Relaxed structures from a DFT study of an adlayer of CH3 on Mo(110)

They can include metastable forms and reference structures, such as a clean host or a free molecule. Learned potentials proposed many of the starting structures, and made any amorphous part.

A slab (C11H33Mo64), relaxed in rev-vdW-DF2 with the first 32 atoms held:
108
Lattice="10.9074 0 0 -3.6358 10.2836 0 0 0 25" pbc="T T F"
Mo 0 0 6
Mo 2.727 0 6
Mo 5.454 0 6
Mo 8.181 0 6
Mo -0.909 2.571 6
Mo 1.818 2.571 6
Mo 4.545 2.571 6
Mo 7.272 2.571 6
Mo -1.818 5.142 6
Mo 0.909 5.142 6
Mo 3.636 5.142 6
Mo 6.363 5.142 6
Mo -2.727 7.713 6
Mo 0 7.713 6
Mo 2.727 7.713 6
Mo 5.454 7.713 6
Mo 0.909 1.285 8.226
Mo 3.636 1.285 8.226
Mo 6.363 1.285 8.226
Mo 9.089 1.285 8.226
Mo 0 3.856 8.226
Mo 2.727 3.856 8.226
Mo 5.454 3.856 8.226
Mo 8.181 3.856 8.226
Mo -0.909 6.427 8.226
Mo 1.818 6.427 8.226
Mo 4.545 6.427 8.226
Mo 7.272 6.427 8.226
Mo -1.818 8.998 8.226
Mo 0.909 8.998 8.226
Mo 3.636 8.998 8.226
Mo 6.363 8.998 8.226
Mo 8.177 0.014 10.433
Mo 4.572 2.538 10.434
Mo -0.91 2.593 10.424
Mo 1.831 2.57 10.449
Mo -0.003 7.691 10.441
Mo 8.166 7.713 10.443
Mo 7.252 10.267 10.427
Mo 2.752 0.006 10.464
Mo 7.257 2.579 10.478
Mo 6.346 5.135 10.476
Mo 9.089 5.112 10.483
Mo 0.914 5.174 10.485
Mo 3.658 5.155 10.49
Mo 2.724 7.712 10.488
Mo 5.409 7.74 10.459
Mo 1.816 10.261 10.477
Mo 9.143 1.279 12.533
Mo 6.352 1.366 12.547
Mo 2.804 3.801 12.489
Mo 7.21 6.47 12.483
Mo 0.94 1.321 12.552
Mo -1.895 8.95 12.552
Mo 0.875 9.059 12.631
Mo -0.018 3.799 12.714
Mo 8.273 3.934 12.714
Mo 1.688 6.363 12.709
Mo -0.9 6.47 12.691
Mo 3.694 8.955 12.693
Mo 6.394 9.082 12.727
Mo 3.531 1.186 12.805
Mo 5.441 3.845 12.799
Mo 4.556 6.457 12.765
C 1.83 4.531 14.356
C 8.178 5.742 14.366
C 5.06 10.184 14.387
C 2.056 1.4 14.621
H 0.975 1.71 14.639
C 6.067 2.479 14.623
H 2.705 3.869 14.591
H 7.341 6.427 14.636
C 7.744 8.942 14.602
H 3.976 10.081 14.632
H 8.897 0.969 14.666
H 6.366 1.397 14.686
C 9.719 3.357 14.68
C 5.153 5.106 14.685
C 0.261 6.881 14.678
C 3.657 7.628 14.676
H -2.066 8.702 14.685
C 0.717 10.032 14.676
H 8.667 3.033 14.834
H 5.264 6.209 14.79
H 2.912 8.437 14.812
H 0.965 4.067 14.86
H 7.919 4.82 14.906
H 2.046 5.437 14.936
H -1.844 6.142 14.879
H 4.293 0.815 14.956
H -0.625 2.487 15.047
H 1.209 7.352 14.98
H -0.476 7.647 14.955
H 1.721 9.756 15.041
H 3.164 6.763 15.133
H 2.101 0.483 15.213
H 2.532 2.192 15.216
H 5.146 2.535 15.226
H 6.849 2.984 15.208
H 6.052 4.777 15.213
H 7.281 8.136 15.191
H 5.574 9.606 15.167
H -3.292 9.876 15.163
H 4.29 4.825 15.307
H 0.12 6.013 15.338
H 4.505 7.875 15.334
H -0.027 9.524 15.306
H -1.027 4.187 15.388

A slab (C12H36Mo64), relaxed in rev-vdW-DF2 with the first 32 atoms held:
112
Lattice="10.9074 0 0 -3.6358 10.2836 0 0 0 25" pbc="T T F"
Mo 0 0 6
Mo 2.727 0 6
Mo 5.454 0 6
Mo 8.181 0 6
Mo -0.909 2.571 6
Mo 1.818 2.571 6
Mo 4.545 2.571 6
Mo 7.272 2.571 6
Mo -1.818 5.142 6
Mo 0.909 5.142 6
Mo 3.636 5.142 6
Mo 6.363 5.142 6
Mo -2.727 7.713 6
Mo 0 7.713 6
Mo 2.727 7.713 6
Mo 5.454 7.713 6
Mo 0.909 1.285 8.226
Mo 3.636 1.285 8.226
Mo 6.363 1.285 8.226
Mo 9.089 1.285 8.226
Mo 0 3.856 8.226
Mo 2.727 3.856 8.226
Mo 5.454 3.856 8.226
Mo 8.181 3.856 8.226
Mo -0.909 6.427 8.226
Mo 1.818 6.427 8.226
Mo 4.545 6.427 8.226
Mo 7.272 6.427 8.226
Mo -1.818 8.998 8.226
Mo 0.909 8.998 8.226
Mo 3.636 8.998 8.226
Mo 6.363 8.998 8.226
Mo 0 0.025 10.416
Mo 1.841 2.58 10.416
Mo 3.636 5.167 10.416
Mo 5.477 7.721 10.416
Mo 5.429 0.006 10.533
Mo 8.169 0.024 10.46
Mo 7.286 2.549 10.532
Mo 4.549 2.563 10.45
Mo 9.99 2.572 10.45
Mo 6.389 5.139 10.46
Mo 9.065 5.148 10.532
Mo 0.897 5.166 10.46
Mo -2.722 7.705 10.45
Mo 0.014 7.691 10.533
Mo 2.718 7.714 10.45
Mo -0.882 10.281 10.46
Mo -0.046 3.782 12.529
Mo 5.399 3.789 12.528
Mo -1.872 8.93 12.529
Mo 3.59 8.924 12.528
Mo 0.835 1.171 12.557
Mo 2.644 3.749 12.557
Mo 4.471 6.313 12.557
Mo 6.28 8.89 12.557
Mo 3.527 1.249 12.785
Mo 9.091 1.171 12.785
Mo 6.409 1.423 12.764
Mo 8.296 3.946 12.764
Mo 1.82 6.313 12.785
Mo 7.163 6.391 12.785
Mo -0.863 6.565 12.764
Mo 1.024 9.087 12.764
H 0.843 0.475 14.513
H 1.986 3.525 14.513
H 4.479 5.617 14.513
H 5.621 8.667 14.513
C 10.645 0.703 14.565
C 2.569 2.558 14.565
C 5.635 2.702 14.575
H -0.051 3.406 14.615
C -1.148 3.642 14.575
H 5.048 3.658 14.615
C 3.373 5.845 14.565
C 6.204 7.699 14.565
C -1.637 7.844 14.575
H 3.585 8.548 14.614
H -2.224 8.8 14.615
C 2.488 8.784 14.575
C 3.697 0.022 14.665
H 6.772 0.816 14.739
C 7.878 0.921 14.665
H 7.603 4.086 14.74
C 7.333 5.164 14.665
H -0.499 5.959 14.74
C 0.606 6.063 14.665
H 0.331 9.228 14.74
H 2.691 0.035 15.101
H 1.825 1.923 15.055
H 4.979 2.007 15.096
H 9.322 2.792 15.096
H 3.023 4.932 15.055
H 0.953 5.119 15.1
H 6.327 5.176 15.1
H -2.294 7.149 15.095
H 5.459 7.065 15.055
H 2.051 7.933 15.095
H 6.659 10.074 15.055
H 4.589 10.261 15.1
H 6.499 2.865 15.224
H -1.282 4.511 15.224
H -0.773 8.007 15.224
H 2.354 9.652 15.224
H -0.36 1.506 15.308
H 3.358 2.734 15.308
H 3.276 6.647 15.308
H 6.993 7.875 15.308
H 4.37 0.494 15.397
H 8.099 1.712 15.397
H 8.005 5.636 15.398
H 0.827 6.854 15.397

A slab (C12H36Mo64), relaxed in rev-vdW-DF2 with the first 32 atoms held:
112
Lattice="10.9074 0 0 -3.6358 10.2836 0 0 0 25" pbc="T T F"
Mo 0 0 6
Mo 2.727 0 6
Mo 5.454 0 6
Mo 8.181 0 6
Mo -0.909 2.571 6
Mo 1.818 2.571 6
Mo 4.545 2.571 6
Mo 7.272 2.571 6
Mo -1.818 5.142 6
Mo 0.909 5.142 6
Mo 3.636 5.142 6
Mo 6.363 5.142 6
Mo -2.727 7.713 6
Mo 0 7.713 6
Mo 2.727 7.713 6
Mo 5.454 7.713 6
Mo 0.909 1.285 8.226
Mo 3.636 1.285 8.226
Mo 6.363 1.285 8.226
Mo 9.089 1.285 8.226
Mo 0 3.856 8.226
Mo 2.727 3.856 8.226
Mo 5.454 3.856 8.226
Mo 8.181 3.856 8.226
Mo -0.909 6.427 8.226
Mo 1.818 6.427 8.226
Mo 4.545 6.427 8.226
Mo 7.272 6.427 8.226
Mo -1.818 8.998 8.226
Mo 0.909 8.998 8.226
Mo 3.636 8.998 8.226
Mo 6.363 8.998 8.226
Mo 0 0.025 10.416
Mo 1.841 2.579 10.416
Mo 4.549 2.563 10.449
Mo 9.989 2.572 10.45
Mo 3.636 5.166 10.416
Mo -2.723 7.705 10.449
Mo 2.718 7.713 10.45
Mo 5.477 7.721 10.416
Mo 5.429 0.005 10.531
Mo 8.169 0.023 10.459
Mo 7.285 2.549 10.531
Mo 6.389 5.138 10.46
Mo 9.064 5.147 10.531
Mo 0.897 5.165 10.46
Mo 0.013 7.691 10.531
Mo -0.883 10.28 10.459
Mo -0.046 3.78 12.527
Mo 5.397 3.787 12.527
Mo -1.874 8.929 12.528
Mo 3.59 8.922 12.527
Mo 0.833 1.17 12.558
Mo 2.643 3.747 12.558
Mo 4.469 6.311 12.557
Mo 6.278 8.888 12.557
Mo 3.527 1.246 12.782
Mo 9.09 1.169 12.783
Mo 6.407 1.422 12.762
Mo 8.295 3.943 12.762
Mo 1.818 6.311 12.782
Mo 7.163 6.388 12.782
Mo -0.865 6.564 12.762
Mo 1.024 9.085 12.762
H 0.841 0.459 14.51
H 1.975 3.517 14.51
H 4.476 5.605 14.51
H 5.612 8.66 14.509
C 10.644 0.696 14.563
C 2.562 2.552 14.562
C 5.629 2.701 14.574
H -0.052 3.402 14.614
C -1.148 3.636 14.574
H 5.041 3.656 14.615
C 3.371 5.837 14.562
C 6.198 7.695 14.562
C -1.643 7.844 14.574
H 3.585 8.542 14.616
H -2.231 8.798 14.616
C 2.489 8.777 14.574
C 3.699 0.017 14.662
H 6.768 0.811 14.739
C 7.873 0.92 14.663
H 7.599 4.081 14.738
C 7.334 5.159 14.662
H -0.505 5.954 14.738
C 0.6 6.063 14.662
H 0.328 9.222 14.738
H 1.819 1.916 15.05
H 5.454 7.059 15.05
H 2.693 0.032 15.098
H 4.974 2.005 15.095
H 9.323 2.785 15.095
H 3.018 4.924 15.05
H 0.95 5.12 15.097
H 6.328 5.174 15.097
H -2.298 7.146 15.094
H 2.05 7.927 15.094
H 6.652 10.069 15.052
H 4.586 10.261 15.098
H 6.494 2.864 15.222
H -1.283 4.504 15.223
H -0.779 8.006 15.222
H 2.354 9.646 15.223
H -0.356 1.498 15.306
H 3.35 2.729 15.306
H 3.275 6.638 15.306
H 6.986 7.872 15.306
H 4.373 0.487 15.393
H 8.092 1.713 15.394
H 8.008 5.63 15.393
H 0.819 6.856 15.394

A slab (C12H36Mo64), relaxed in rev-vdW-DF2 with the first 32 atoms held:
112
Lattice="10.9074 0 0 -3.6358 10.2836 0 0 0 25" pbc="T T F"
Mo 0 0 6
Mo 2.727 0 6
Mo 5.454 0 6
Mo 8.181 0 6
Mo -0.909 2.571 6
Mo 1.818 2.571 6
Mo 4.545 2.571 6
Mo 7.272 2.571 6
Mo -1.818 5.142 6
Mo 0.909 5.142 6
Mo 3.636 5.142 6
Mo 6.363 5.142 6
Mo -2.727 7.713 6
Mo 0 7.713 6
Mo 2.727 7.713 6
Mo 5.454 7.713 6
Mo 0.909 1.285 8.226
Mo 3.636 1.285 8.226
Mo 6.363 1.285 8.226
Mo 9.089 1.285 8.226
Mo 0 3.856 8.226
Mo 2.727 3.856 8.226
Mo 5.454 3.856 8.226
Mo 8.181 3.856 8.226
Mo -0.909 6.427 8.226
Mo 1.818 6.427 8.226
Mo 4.545 6.427 8.226
Mo 7.272 6.427 8.226
Mo -1.818 8.998 8.226
Mo 0.909 8.998 8.226
Mo 3.636 8.998 8.226
Mo 6.363 8.998 8.226
Mo -0.904 2.563 10.449
Mo 4.55 2.563 10.45
Mo 0.905 5.149 10.438
Mo 3.613 5.128 10.445
Mo 6.358 5.148 10.438
Mo 9.067 5.128 10.445
Mo -0.023 7.724 10.44
Mo 5.43 7.724 10.44
Mo 0.007 0.017 10.498
Mo 2.724 0.009 10.481
Mo 5.461 0.016 10.497
Mo 8.178 0.008 10.48
Mo 1.851 2.541 10.46
Mo 7.305 2.541 10.46
Mo -2.705 7.741 10.465
Mo 2.749 7.741 10.465
Mo 0.041 3.854 12.459
Mo 5.495 3.854 12.46
Mo 0.916 8.971 12.534
Mo 6.37 8.972 12.533
Mo 1.759 6.356 12.596
Mo 7.213 6.355 12.597
Mo 0.951 1.319 12.721
Mo 3.647 1.33 12.719
Mo 6.404 1.318 12.722
Mo 9.101 1.33 12.72
Mo 2.74 3.982 12.71
Mo 8.193 3.981 12.71
Mo -0.93 6.473 12.674
Mo 4.524 6.473 12.674
Mo -1.912 8.884 12.771
Mo 3.543 8.885 12.77
C -1.018 4.542 14.295
C 4.436 4.541 14.295
C 1.91 8.746 14.573
C 7.364 8.747 14.572
C 2.395 0.978 14.665
C 7.85 0.978 14.664
C -0.33 1.677 14.65
C 5.126 1.678 14.652
H -0.113 4.031 14.663
H 5.341 4.03 14.663
C 1.839 5.358 14.675
C 7.292 5.359 14.675
C -1.024 7.681 14.666
C 4.431 7.68 14.665
H 0.91 9.23 14.673
H 6.363 9.231 14.671
H 3.618 3.953 14.757
H 9.071 3.953 14.757
H -1.035 5.507 14.815
H 4.42 5.507 14.814
H 4.241 2.257 14.914
H 9.696 2.259 14.916
H -0.996 8.761 14.901
H 4.456 8.761 14.898
H 3.222 0.332 14.986
H 8.674 0.329 14.986
H 1.508 0.419 14.957
H 6.96 0.421 14.953
H 0.497 2.326 14.972
H 5.95 2.328 14.979
H 1.748 4.298 14.988
H 7.202 4.298 14.987
H 0.882 5.788 14.983
H 6.335 5.788 14.984
H -0.035 7.351 15
H 5.419 7.353 15.001
H 1.843 7.76 15.041
H 7.296 7.761 15.04
H 5.134 0.804 15.316
H 10.587 0.805 15.316
H 2.408 1.868 15.316
H 7.863 1.868 15.315
H 2.619 5.793 15.308
H 8.072 5.794 15.308
H -1.774 7.26 15.346
H 3.681 7.26 15.345
H -2.938 9.355 15.253
H 2.517 9.354 15.252

A slab (C13H39Mo64), relaxed in rev-vdW-DF2 with the first 32 atoms held:
116
Lattice="10.9074 0 0 -3.6358 10.2836 0 0 0 25" pbc="T T F"
Mo 0 0 6
Mo 2.727 0 6
Mo 5.454 0 6
Mo 8.181 0 6
Mo -0.909 2.571 6
Mo 1.818 2.571 6
Mo 4.545 2.571 6
Mo 7.272 2.571 6
Mo -1.818 5.142 6
Mo 0.909 5.142 6
Mo 3.636 5.142 6
Mo 6.363 5.142 6
Mo -2.727 7.713 6
Mo 0 7.713 6
Mo 2.727 7.713 6
Mo 5.454 7.713 6
Mo 0.909 1.285 8.226
Mo 3.636 1.285 8.226
Mo 6.363 1.285 8.226
Mo 9.089 1.285 8.226
Mo 0 3.856 8.226
Mo 2.727 3.856 8.226
Mo 5.454 3.856 8.226
Mo 8.181 3.856 8.226
Mo -0.909 6.427 8.226
Mo 1.818 6.427 8.226
Mo 4.545 6.427 8.226
Mo 7.272 6.427 8.226
Mo -1.818 8.998 8.226
Mo 0.909 8.998 8.226
Mo 3.636 8.998 8.226
Mo 6.363 8.998 8.226
Mo 4.544 2.579 10.422
Mo 7.306 2.554 10.442
Mo 0.925 5.128 10.441
Mo 3.624 5.158 10.395
Mo 6.356 5.151 10.44
Mo -2.721 7.713 10.417
Mo 5.427 7.731 10.442
Mo 2.704 0.003 10.493
Mo 5.441 0.007 10.466
Mo 8.175 0.002 10.462
Mo 1.831 2.538 10.487
Mo -0.894 2.552 10.525
Mo 9.079 5.097 10.457
Mo -0.017 7.7 10.46
Mo 2.744 7.736 10.467
Mo -3.62 10.261 10.499
Mo 5.489 3.854 12.468
Mo 7.24 6.359 12.549
Mo 0.982 9.006 12.542
Mo 6.362 8.973 12.528
Mo 6.409 1.372 12.578
Mo -0.02 3.848 12.645
Mo 2.79 3.951 12.572
Mo -0.854 6.463 12.552
Mo 1.789 6.363 12.744
Mo 4.447 6.502 12.693
Mo 0.877 1.242 12.827
Mo 9.061 1.272 12.755
Mo 3.835 1.371 12.793
Mo 8.226 3.98 12.783
Mo 3.567 8.947 12.762
Mo -1.951 8.772 12.915
H 2.539 2.784 14.235
C 1.423 2.934 14.209
H 1.299 4.078 14.185
C 4.334 4.646 14.229
C 2.276 0.294 14.273
H 3.36 0.594 14.457
H 5.22 4.051 14.546
H -0.28 6.671 14.462
H -1.239 9.483 14.524
C 7.562 1.534 14.573
H 6.45 1.648 14.604
C -1.134 4.189 14.643
C 7.272 5.271 14.604
H 6.389 5.932 14.639
C -1.004 7.518 14.634
C 7.433 8.585 14.607
H 6.389 8.969 14.589
C 2.089 9.229 14.561
H 0.978 9.383 14.595
C 10.158 1.071 14.706
H 4.49 5.643 14.682
C 4.451 7.711 14.669
H 3.522 4.232 14.84
H 4.433 8.824 14.791
H 0.304 0.831 14.9
H 8.839 3.713 14.972
C 1.676 6.062 15.026
H 7.368 7.589 15.043
H 6.919 4.366 15.12
H -1.135 5.177 15.097
H 5.423 7.449 15.098
H 2.45 10.121 15.072
H 9.639 0.256 15.219
H 7.763 0.659 15.206
C 4.412 1.846 15.232
H 7.875 2.405 15.16
H -0.399 3.604 15.191
H 8.046 5.704 15.241
H -0.323 8.137 15.24
H 2.268 8.385 15.222
H 1.927 0.619 15.275
H 9.952 1.982 15.269
H 1.158 2.703 15.253
H -1.76 7.144 15.334
H 3.679 7.33 15.344
H 0.932 5.345 15.403
H -3.039 9.23 15.384
H 5.218 2.543 15.481
H 2.626 5.755 15.477
H 1.408 7.005 15.516
H 3.499 2.259 15.691
H 4.625 0.917 15.781

A slab (C13H39Mo64), relaxed in rev-vdW-DF2 with the first 32 atoms held:
116
Lattice="10.9074 0 0 -3.6358 10.2836 0 0 0 25" pbc="T T F"
Mo 0 0 6
Mo 2.727 0 6
Mo 5.454 0 6
Mo 8.181 0 6
Mo -0.909 2.571 6
Mo 1.818 2.571 6
Mo 4.545 2.571 6
Mo 7.272 2.571 6
Mo -1.818 5.142 6
Mo 0.909 5.142 6
Mo 3.636 5.142 6
Mo 6.363 5.142 6
Mo -2.727 7.713 6
Mo 0 7.713 6
Mo 2.727 7.713 6
Mo 5.454 7.713 6
Mo 0.909 1.285 8.226
Mo 3.636 1.285 8.226
Mo 6.363 1.285 8.226
Mo 9.089 1.285 8.226
Mo 0 3.856 8.226
Mo 2.727 3.856 8.226
Mo 5.454 3.856 8.226
Mo 8.181 3.856 8.226
Mo -0.909 6.427 8.226
Mo 1.818 6.427 8.226
Mo 4.545 6.427 8.226
Mo 7.272 6.427 8.226
Mo -1.818 8.998 8.226
Mo 0.909 8.998 8.226
Mo 3.636 8.998 8.226
Mo 6.363 8.998 8.226
Mo 4.564 2.582 10.438
Mo 0.914 5.123 10.418
Mo 9.058 5.118 10.448
Mo 3.625 5.155 10.434
Mo -2.719 7.726 10.429
Mo 0 7.682 10.416
Mo 0.004 0.009 10.473
Mo 5.456 0.004 10.491
Mo 8.156 0.02 10.461
Mo -0.879 2.547 10.498
Mo 7.28 2.537 10.455
Mo 1.819 2.557 10.468
Mo 6.347 5.152 10.466
Mo 2.737 7.739 10.481
Mo 5.461 7.726 10.469
Mo -0.907 10.275 10.507
Mo 2.732 3.885 12.526
Mo -0.876 6.392 12.518
Mo 6.346 8.995 12.511
Mo 5.492 3.913 12.575
Mo 8.195 3.903 12.573
Mo -1.792 8.914 12.606
Mo 3.661 1.262 12.652
Mo 6.342 1.356 12.659
Mo -0.056 3.853 12.669
Mo 1.779 6.33 12.707
Mo 4.495 6.486 12.665
Mo 0.962 8.852 12.697
Mo 9.081 1.203 12.757
Mo 7.274 6.37 12.822
Mo 3.563 8.928 12.757
Mo 1.015 1.339 12.926
C 4.318 4.833 14.3
C -0.616 7.921 14.307
C 7.502 8.278 14.264
C 1.189 3.032 14.434
H 3.496 0.271 14.535
C -1.375 4.057 14.521
H 0.808 4.083 14.478
H -0.879 6.832 14.497
H -2.641 9.039 14.515
C 10.295 0.771 14.617
C 7.812 1.321 14.596
C 5.014 2.089 14.558
H 8.422 4.012 14.598
H 3.445 4.249 14.628
H 4.01 5.834 14.643
H 7.974 7.325 14.574
H 0.459 7.942 14.556
C 4.487 7.92 14.629
C 2.474 0.68 14.701
H 6.715 1.277 14.664
H 4.011 2.501 14.688
H 2.251 3.169 14.686
H 5.335 7.237 14.74
C 2.064 9.259 14.669
H 0.478 0.615 14.758
H 5.692 2.887 14.889
H 3.02 9.74 14.893
H 5.105 4.553 15.004
C 1.647 6.021 14.989
H 6.753 8.445 15.046
H 4.882 8.879 14.998
H -1.136 4.984 15.059
C 7.112 5.622 15.08
H 1.328 9.967 15.055
H 6.262 10.144 15.069
H 8.089 0.477 15.241
H 8.046 2.234 15.16
H -1.062 3.232 15.168
H -1.07 8.379 15.196
H 5.107 1.32 15.337
H 10.057 1.576 15.322
H 0.76 2.593 15.346
H 6.884 4.57 15.3
H 3.713 7.611 15.337
H 2.026 8.394 15.332
H -1.597 10.122 15.253
H 2.11 5.121 15.405
H 0.613 5.989 15.362
H 2.567 1.473 15.455
H 2.13 6.832 15.549
H 8.04 5.842 15.631
H 6.329 6.215 15.578

A slab (C13H39Mo64), relaxed in rev-vdW-DF2 with the first 32 atoms held:
116
Lattice="10.9074 0 0 -3.6358 10.2836 0 0 0 25" pbc="T T F"
Mo 0 0 6
Mo 2.727 0 6
Mo 5.454 0 6
Mo 8.181 0 6
Mo -0.909 2.571 6
Mo 1.818 2.571 6
Mo 4.545 2.571 6
Mo 7.272 2.571 6
Mo -1.818 5.142 6
Mo 0.909 5.142 6
Mo 3.636 5.142 6
Mo 6.363 5.142 6
Mo -2.727 7.713 6
Mo 0 7.713 6
Mo 2.727 7.713 6
Mo 5.454 7.713 6
Mo 0.909 1.285 8.226
Mo 3.636 1.285 8.226
Mo 6.363 1.285 8.226
Mo 9.089 1.285 8.226
Mo 0 3.856 8.226
Mo 2.727 3.856 8.226
Mo 5.454 3.856 8.226
Mo 8.181 3.856 8.226
Mo -0.909 6.427 8.226
Mo 1.818 6.427 8.226
Mo 4.545 6.427 8.226
Mo 7.272 6.427 8.226
Mo -1.818 8.998 8.226
Mo 0.909 8.998 8.226
Mo 3.636 8.998 8.226
Mo 6.363 8.998 8.226
Mo 2.738 0.021 10.414
Mo 1.815 2.593 10.45
Mo 4.534 2.579 10.415
Mo 7.287 2.558 10.425
Mo -1.812 5.135 10.395
Mo 6.368 5.147 10.444
Mo 0.889 5.176 10.448
Mo 1.802 10.276 10.448
Mo 9.975 2.554 10.463
Mo 3.643 5.181 10.509
Mo -2.718 7.713 10.461
Mo 0.001 7.727 10.479
Mo 2.759 7.699 10.511
Mo 5.428 7.733 10.516
Mo 4.597 10.238 10.485
Mo -3.619 10.272 10.474
Mo 6.444 1.255 12.422
Mo 7.273 6.378 12.476
Mo 0.942 9.062 12.538
Mo 0.846 1.276 12.563
Mo 2.594 3.82 12.555
Mo 5.434 3.816 12.629
Mo 9.146 1.325 12.731
Mo 8.259 3.787 12.681
Mo -0.836 6.386 12.693
Mo -1.88 9.017 12.685
Mo 3.589 1.406 12.808
Mo -0.005 3.917 12.75
Mo 4.502 6.22 12.79
Mo 1.802 6.454 12.754
Mo 6.346 8.901 12.785
Mo 3.584 9.055 12.823
C 5.389 2.08 14.167
C 8.37 5.588 14.249
C -0.34 9.954 14.279
H 6.263 1.408 14.38
C 10.525 0.894 14.516
H 4.557 1.407 14.502
H 2.233 3.612 14.522
H -1.206 9.294 14.523
H 0.729 0.764 14.577
C 2.703 2.596 14.586
C 8.273 2.554 14.647
C 0.262 6.993 14.624
H 3.975 8.267 14.632
C 5.071 8.453 14.583
H 0.526 9.347 14.603
C 5.475 4.944 14.709
H -1.611 5.999 14.688
C 2.937 6.195 14.69
H 7.543 6.196 14.666
H 1.094 7.696 14.744
C -2.865 8.543 14.74
H 8.234 1.444 14.752
H 6.385 4.351 14.835
H 8.283 4.616 14.759
H 4.007 6.261 14.899
H 7.013 8.191 14.869
H 5.414 2.764 15.019
C 0.118 4.004 14.998
H 5.435 7.516 15.019
H -0.584 7.596 14.963
H 6.54 10.266 14.996
H 3.175 0.372 15.121
H 1.897 2.052 15.09
H 7.311 2.855 15.069
C 2.675 9.664 15.065
H 10.29 1.7 15.205
H 2.65 5.264 15.194
H 5.762 5.887 15.191
H -2.29 7.713 15.159
H 3.487 2.745 15.345
H 9.045 2.901 15.336
H 4.679 4.508 15.326
H 2.562 7.016 15.306
H 1.808 10.276 15.302
H 0.966 4.589 15.364
H 0.407 6.199 15.357
H 5.214 9.217 15.364
H 0.236 3.024 15.465
H -0.768 4.461 15.457
H -2.768 9.372 15.453
H 3.539 10.197 15.492
H 2.561 8.753 15.677

A slab (C13H39Mo64), relaxed in rev-vdW-DF2 with the first 32 atoms held:
116
Lattice="10.9074 0 0 -3.6358 10.2836 0 0 0 25" pbc="T T F"
Mo 0 0 6
Mo 2.727 0 6
Mo 5.454 0 6
Mo 8.181 0 6
Mo -0.909 2.571 6
Mo 1.818 2.571 6
Mo 4.545 2.571 6
Mo 7.272 2.571 6
Mo -1.818 5.142 6
Mo 0.909 5.142 6
Mo 3.636 5.142 6
Mo 6.363 5.142 6
Mo -2.727 7.713 6
Mo 0 7.713 6
Mo 2.727 7.713 6
Mo 5.454 7.713 6
Mo 0.909 1.285 8.226
Mo 3.636 1.285 8.226
Mo 6.363 1.285 8.226
Mo 9.089 1.285 8.226
Mo 0 3.856 8.226
Mo 2.727 3.856 8.226
Mo 5.454 3.856 8.226
Mo 8.181 3.856 8.226
Mo -0.909 6.427 8.226
Mo 1.818 6.427 8.226
Mo 4.545 6.427 8.226
Mo 7.272 6.427 8.226
Mo -1.818 8.998 8.226
Mo 0.909 8.998 8.226
Mo 3.636 8.998 8.226
Mo 6.363 8.998 8.226
Mo 4.544 2.58 10.422
Mo 7.306 2.554 10.443
Mo 0.924 5.129 10.441
Mo 3.624 5.159 10.394
Mo 6.355 5.151 10.44
Mo -2.721 7.713 10.417
Mo 5.427 7.731 10.443
Mo 2.704 0.003 10.493
Mo 5.441 0.007 10.467
Mo 8.174 0.002 10.463
Mo 1.831 2.539 10.486
Mo -0.894 2.553 10.525
Mo 9.078 5.098 10.457
Mo -0.017 7.7 10.46
Mo 2.744 7.737 10.467
Mo -3.62 10.262 10.499
Mo 5.489 3.854 12.468
Mo 0.981 9.006 12.542
Mo 6.361 8.974 12.528
Mo 6.41 1.372 12.581
Mo -0.021 3.85 12.644
Mo 2.79 3.952 12.572
Mo 7.24 6.36 12.551
Mo -0.854 6.464 12.553
Mo 1.789 6.365 12.741
Mo 4.447 6.502 12.692
Mo 0.877 1.243 12.827
Mo 9.062 1.272 12.756
Mo 3.835 1.373 12.792
Mo 8.224 3.981 12.782
Mo 3.566 8.948 12.762
Mo -1.953 8.772 12.915
H 2.537 2.784 14.23
C 1.42 2.938 14.208
H 1.299 4.083 14.182
C 4.331 4.646 14.228
C 2.279 0.294 14.27
H 3.367 0.578 14.449
H 5.218 4.052 14.546
H -0.279 6.676 14.462
H -1.248 9.483 14.525
C 7.566 1.528 14.577
H 6.455 1.651 14.609
C -1.136 4.191 14.641
C 7.268 5.272 14.606
H 6.382 5.927 14.649
C -1.01 7.517 14.635
C 7.43 8.586 14.607
H 6.386 8.973 14.588
C 2.089 9.232 14.562
H 0.975 9.362 14.596
C 10.163 1.073 14.707
H 4.487 5.644 14.68
C 4.452 7.71 14.668
H 3.521 4.232 14.842
H 4.432 8.823 14.789
H 0.308 0.83 14.903
H 8.837 3.714 14.968
C 1.674 6.067 15.023
H 7.363 7.589 15.041
H 6.922 4.36 15.116
H -1.14 5.18 15.095
H 5.424 7.45 15.098
H 2.433 10.131 15.07
H 9.642 0.26 15.219
H 7.762 0.65 15.206
C 4.41 1.847 15.224
H 7.887 2.396 15.164
H -0.401 3.609 15.193
H 8.041 5.704 15.245
H -0.335 8.137 15.247
H 2.281 8.393 15.226
H 1.936 0.627 15.272
H 9.958 1.985 15.268
H 1.158 2.709 15.253
H -1.767 7.137 15.33
H 3.681 7.329 15.344
H 0.928 5.353 15.402
H -3.042 9.229 15.384
H 5.218 2.541 15.476
H 2.624 5.758 15.474
H 1.409 7.013 15.51
H 3.497 2.265 15.68
H 4.616 0.918 15.776
